Relaxed point defects in BiYCl6 (Fdd2)

Each is one defect in a periodic cell, named by the atoms that it adds and removes. Nearby atoms may have rearranged, and its site needn't be the most stable one. Unless it was free, the lattice is the bulk crystal's, which may come from another functional.

Ca in place of one Y atom (Bi6CaCl36Y5, charge +3), loosely relaxed in r2SCAN+rVV10:
48
Lattice="0 11.0991 0 11.1692 5.5495 0 0 5.5495 -12.1036" pbc="T T T"
Cl 9.282 11.228 -12.078
Cl 1.878 16.504 -12.061
Bi 7.384 11.109 -10.112
Bi 3.782 16.647 -10.101
Cl 3.726 8.238 -9.936
Cl 7.454 8.423 -9.934
Cl 7.451 13.859 -9.877
Cl 3.722 13.9 -9.846
Cl 0.065 8.429 -9.549
Bi 0.038 11.111 -9.52
Cl 11.132 19.337 -9.531
Cl 5.481 10.962 -8.196
Cl 5.7 16.795 -8.202
Cl 1.965 5.482 -8.055
Y 5.589 8.329 -8.06
Cl 9.218 11.192 -8.086
Y 9.169 13.768 -7.932
Y 2.014 14.008 -7.891
Cl 9.309 16.54 -7.882
Cl 1.874 11.234 -7.813
Cl 3.773 8.249 -6.096
Cl 7.398 8.402 -6.09
Cl 7.311 14.235 -6.081
Cl 3.868 13.561 -6.036
Cl 0.218 2.87 -5.902
Cl 10.948 13.82 -5.929
Cl 8.703 11.453 -4.29
Cl 2.425 5.205 -4.183
Bi 5.58 8.326 -4.146
Bi 9.05 14.058 -4.057
Bi 2.112 13.688 -4.018
Cl 5.807 5.679 -3.931
Cl 5.354 10.973 -3.912
Cl 1.805 11.065 -3.821
Cl 9.369 16.669 -3.822
Ca 11.119 11.049 -3.33
Cl 11.06 13.652 -2.464
Cl 0.062 2.912 -2.446
Cl 3.663 8.246 -2.207
Cl 7.508 8.387 -2.213
Cl 7.339 14.174 -2.065
Cl 3.812 13.559 -2.018
Y 7.51 5.775 -1.882
Y 3.647 10.856 -1.868
Cl 0.996 5.621 -0.486
Cl 10.162 10.949 -0.451
Cl 5.613 5.636 -0.081
Cl 5.548 11.001 -0.069

Ca in place of one Y atom (Bi6CaCl36Y5, charge +2, atomic moments summing to 0.8 μB), loosely relaxed in r2SCAN+rVV10:
48
Lattice="0 11.0991 0 11.1692 5.5495 0 0 5.5495 -12.1036" pbc="T T T"
Cl 9.286 11.309 -12.059
Cl 1.839 16.347 -11.954
Bi 7.359 11.133 -10.147
Bi 3.8 16.627 -10.089
Cl 3.757 8.224 -9.985
Cl 7.464 8.455 -9.949
Cl 7.464 13.88 -9.913
Cl 3.804 13.895 -9.768
Cl 0.117 8.433 -9.61
Bi 0.19 11.133 -9.564
Cl 0.087 13.794 -9.537
Cl 5.453 10.979 -8.227
Cl 5.744 16.817 -8.216
Y 5.588 8.348 -8.064
Cl 9.218 11.21 -8.14
Cl 2.01 5.482 -7.999
Y 9.212 13.803 -8.001
Cl 9.386 16.551 -7.975
Y 2.108 13.997 -7.807
Cl 1.875 11.263 -7.66
Cl 3.745 8.243 -6.162
Cl 7.374 8.442 -6.112
Cl 7.42 14.291 -6.143
Cl 0.203 3.138 -5.952
Cl 10.962 13.496 -5.994
Cl 3.835 13.616 -5.903
Ca 11.133 11.069 -4.411
Cl 8.512 11.426 -4.163
Bi 5.533 8.314 -4.14
Cl 5.877 5.644 -3.956
Bi 9.041 13.982 -3.978
Cl 2.543 5.236 -3.893
Cl 5.222 10.98 -3.871
Bi 2.031 13.748 -3.818
Cl 9.447 16.634 -3.764
Cl 1.667 11.06 -3.67
Cl 0.005 7.754 -2.674
Cl 10.967 8.85 -2.646
Cl 3.649 8.199 -2.153
Cl 7.453 8.386 -2.199
Y 7.547 5.791 -1.917
Cl 7.446 14.182 -1.922
Y 3.552 10.791 -1.835
Cl 3.602 13.492 -1.736
Cl 0.998 5.559 -0.435
Cl 10.169 11.064 -0.272
Cl 5.619 5.638 -0.122
Cl 5.508 10.91 -0.056
